Relaxed surfaces of Sc4Ru2GaZn (P4/mmm)

Miller indices refer to the conventional cell with roughly a = 4.6 Å, c = 6.5 Å. A slab's termination, or an adsorbate's site, needn't be the most stable one. Unless it was free, the lattice is the bulk crystal's, which may come from another functional.

A (100) slab (3 Ga, 6 Ru, 12 Sc and 3 Zn atoms), relaxed in r2SCAN with the first 8 atoms held:
24
Lattice="4.6024 0 0 0 6.5274 0 0 0 26.4061" pbc="T T F"
Ru 2.301 0 12.052
Sc 0 1.639 12.052
Zn 2.301 3.264 12.052
Sc 0 4.888 12.052
Ga 0 0 14.354
Sc 2.301 1.639 14.354
Ru 0 3.264 14.354
Sc 2.301 4.888 14.354
Sc 0 1.58 7.38
Sc 0 4.947 7.38
Zn 2.301 3.264 7.525
Ru 2.301 0 7.741
Ga 0 0 9.704
Ru 0 3.264 9.675
Sc 2.301 1.637 9.765
Sc 2.301 4.89 9.765
Sc 0 1.653 16.641
Sc 0 4.875 16.641
Ru 2.301 0 16.736
Zn 2.301 3.264 16.695
Ru 0 3.264 18.686
Ga 0 0 18.938
Sc 2.301 1.668 19.014
Sc 2.301 4.859 19.014

A (101) slab (6 Ga, 12 Ru, 24 Sc and 6 Zn atoms), relaxed in r2SCAN:
48
Lattice="7.9869 0 0 0 9.2049 0 0 0 26.1844" pbc="T T F"
Ga 7.973 0.172 7.734
Zn 3.97 6.694 7.795
Sc 1.475 2.475 8.349
Sc 5.529 4.384 8.342
Sc 1.153 6.865 8.336
Sc 5.213 0.067 8.37
Ru 6.755 2.234 9.428
Ru 2.792 4.661 9.371
Ru 6.597 6.925 9.378
Ru 2.558 9.192 9.372
Sc 4.002 2.307 10.21
Sc 0.059 4.608 10.189
Sc 3.983 6.918 10.341
Sc 0.004 0 10.385
Zn 1.363 2.323 11.146
Ga 5.404 4.587 11.107
Ga 5.286 0.031 11.222
Zn 1.306 6.885 11.179
Sc 2.708 4.604 12.136
Sc 2.634 0.009 12.18
Sc 6.698 2.303 12.186
Sc 6.662 6.91 12.175
Ru 0.03 4.608 13.019
Ru 4.015 2.304 13.056
Ru 4.002 6.907 13.128
Ru 0.001 0.006 13.165
Sc 5.309 0.001 14.048
Sc 1.356 2.308 14.009
Sc 5.383 4.612 14.005
Sc 1.319 6.906 13.998
Zn 6.711 2.283 15.005
Ga 2.731 4.633 14.963
Zn 6.654 6.925 15.038
Ga 2.613 9.189 15.077
Sc 4.035 2.316 15.843
Sc 0.026 4.602 15.799
Sc 7.958 0.005 15.995
Sc 4.016 6.91 15.974
Ru 5.225 0.059 16.813
Ru 1.42 2.322 16.806
Ru 5.459 4.589 16.812
Ru 1.263 6.836 16.757
Sc 6.864 2.263 17.848
Sc 2.804 4.669 17.815
Sc 6.542 7.077 17.835
Sc 2.489 8.987 17.843
Zn 4.047 2.091 18.389
Ga 0.044 4.774 18.451

A (112) slab (5 Ga, 10 Ru, 20 Sc and 5 Zn atoms), relaxed in r2SCAN:
40
Lattice="6.5088 0 0 0 9.2181 0 0 0 24.1284" pbc="T T F"
Sc 1.664 2.322 7.4
Sc 4.844 2.322 7.4
Sc 1.676 6.925 7.398
Sc 4.833 6.925 7.398
Zn 0 0.01 7.511
Ga 0 4.622 7.501
Ru 3.254 0.016 7.736
Ru 3.254 4.603 7.741
Ru 0 2.342 9.687
Ga 3.254 2.326 9.72
Ru 0 6.918 9.676
Zn 3.254 6.945 9.721
Sc 1.628 0.011 9.764
Sc 4.881 0.011 9.764
Sc 1.645 4.645 9.792
Sc 4.864 4.645 9.792
Ga 0 0.026 12.064
Ru 3.254 0.026 12.064
Sc 1.626 2.33 12.069
Sc 4.883 2.33 12.069
Zn 0 4.635 12.064
Ru 3.254 4.635 12.064
Sc 1.626 6.941 12.059
Sc 4.883 6.941 12.059
Sc 1.645 4.626 14.336
Sc 4.864 4.626 14.336
Sc 1.628 0.042 14.364
Sc 4.881 0.042 14.364
Zn 3.254 2.326 14.408
Ru 0 6.929 14.442
Ga 3.254 6.945 14.408
Ru 0 2.353 14.452
Ru 3.254 0.036 16.393
Ru 3.254 4.668 16.388
Zn 0 0.043 16.617
Ga 0 4.649 16.627
Sc 1.676 2.345 16.731
Sc 4.833 2.345 16.731
Sc 1.664 6.949 16.728
Sc 4.844 6.949 16.728

A (113) slab (12 Ga, 24 Ru, 48 Sc and 12 Zn atoms), relaxed in r2SCAN:
96
Lattice="6.5088 0 0 0 23.4886 0 0 0 25.7528" pbc="T T F"
Zn 3.254 1.277 7.566
Sc 1.643 16.114 7.909
Sc 4.866 16.114 7.909
Ru 0 2.09 7.994
Sc 1.604 4.08 8.003
Sc 4.905 4.08 8.003
Ga 0 18.271 8.382
Ga 3.254 6.323 8.548
Ru 3.254 18.059 8.558
Sc 1.683 20.483 8.668
Sc 4.825 20.483 8.668
Ru 0 6.306 8.756
Sc 1.579 8.576 8.848
Sc 4.929 8.576 8.848
Zn 0 22.801 9.026
Ru 3.254 22.621 9.239
Zn 3.254 10.765 9.417
Sc 1.574 13.02 9.489
Sc 4.935 13.02 9.489
Ru 0 10.725 9.624
Sc 1.667 1.423 9.833
Sc 4.842 1.423 9.833
Ru 0 15.402 9.917
Ga 3.254 15.259 9.998
Ga 0 3.592 10.226
Ru 3.254 3.724 10.282
Sc 1.657 17.669 10.603
Sc 4.852 17.669 10.603
Sc 1.597 5.896 10.776
Sc 4.912 5.896 10.776
Ru 0 19.942 10.905
Zn 3.254 19.974 10.927
Ru 3.254 8.132 11.137
Zn 0 8.149 11.156
Sc 1.637 22.195 11.387
Sc 4.872 22.195 11.387
Sc 1.636 10.368 11.623
Sc 4.873 10.368 11.623
Ru 3.254 12.716 11.722
Ga 0 12.67 11.764
Ru 0 0.94 12.055
Ga 3.254 0.923 12.182
Sc 1.626 14.906 12.292
Sc 4.883 14.906 12.292
Sc 1.624 3.178 12.544
Sc 4.885 3.178 12.544
Zn 0 17.134 12.792
Ru 3.254 17.166 12.762
Ru 0 5.462 12.991
Zn 3.254 5.494 12.961
Sc 1.631 19.45 13.209
Sc 4.878 19.45 13.209
Sc 1.629 7.722 13.461
Sc 4.88 7.722 13.461
Ga 0 21.705 13.571
Ru 3.254 21.688 13.697
Ru 0 9.913 14.031
Ga 3.254 9.958 13.988
Sc 1.619 12.26 14.13
Sc 4.89 12.26 14.13
Sc 1.618 0.434 14.365
Sc 4.891 0.434 14.365
Ru 0 14.496 14.616
Zn 3.254 14.479 14.597
Zn 0 2.654 14.826
Ru 3.254 2.686 14.847
Sc 1.657 16.732 14.977
Sc 4.852 16.732 14.977
Sc 1.597 4.959 15.15
Sc 4.911 4.959 15.15
Ru 0 18.904 15.471
Ga 3.254 19.036 15.527
Ru 3.254 7.226 15.836
Ga 0 7.369 15.754
Sc 1.588 21.206 15.92
Sc 4.921 21.206 15.92
Ru 3.254 11.903 16.129
Sc 1.68 9.608 16.264
Sc 4.829 9.608 16.264
Zn 0 11.863 16.336
Ru 0 0.008 16.514
Zn 3.254 23.316 16.726
Sc 1.675 14.052 16.905
Sc 4.834 14.052 16.905
Ru 3.254 16.322 16.997
Sc 1.571 2.146 17.084
Sc 4.938 2.146 17.084
Ru 0 4.569 17.195
Ga 0 16.305 17.205
Ga 3.254 4.358 17.371
Sc 1.611 6.514 17.844
Sc 4.898 6.514 17.844
Sc 1.65 18.549 17.75
Sc 4.859 18.549 17.75
Ru 3.254 20.538 17.759
Zn 0 21.351 18.187

A (201) slab (5 Ga, 10 Ru, 20 Sc and 5 Zn atoms), relaxed in r2SCAN with the first 14 atoms held:
40
Lattice="4.6024 0 0 0 13.8424 0 0 0 25.7515" pbc="T T F"
Ru 2.301 5.391 11.246
Ga 0 12.312 11.246
Sc 2.301 0.016 11.791
Sc 0 6.937 11.791
Ru 0 1.548 12.331
Zn 2.301 8.469 12.331
Sc 2.301 3.08 12.871
Sc 0 10.001 12.871
Ga 0 4.626 13.416
Ru 2.301 11.547 13.416
Sc 2.301 6.172 13.961
Sc 0 13.093 13.961
Zn 2.301 0.783 14.501
Ru 0 7.704 14.501
Sc 2.301 1.252 7.571
Ru 0 2.884 8.284
Zn 2.301 10.173 8.261
Sc 0 11.737 8.447
Sc 2.301 4.502 8.45
Ga 0 6.144 9.046
Ru 2.301 13.039 9.199
Sc 2.301 7.709 9.599
Sc 0 0.755 9.655
Zn 2.301 2.3 10.148
Ru 0 9.285 10.098
Sc 0 3.815 10.703
Sc 2.301 10.76 10.761
Sc 0 2.301 14.957
Sc 2.301 9.261 15.023
Ru 2.301 3.747 15.604
Ga 0 10.797 15.597
Sc 0 5.361 16.141
Sc 2.301 12.357 16.091
Ru 0 0.053 16.534
Zn 2.301 7.017 16.61
Sc 2.301 1.4 17.32
Sc 0 8.604 17.319
Ru 2.301 10.186 17.448
Ga 0 2.923 17.527
Sc 0 11.748 18.202
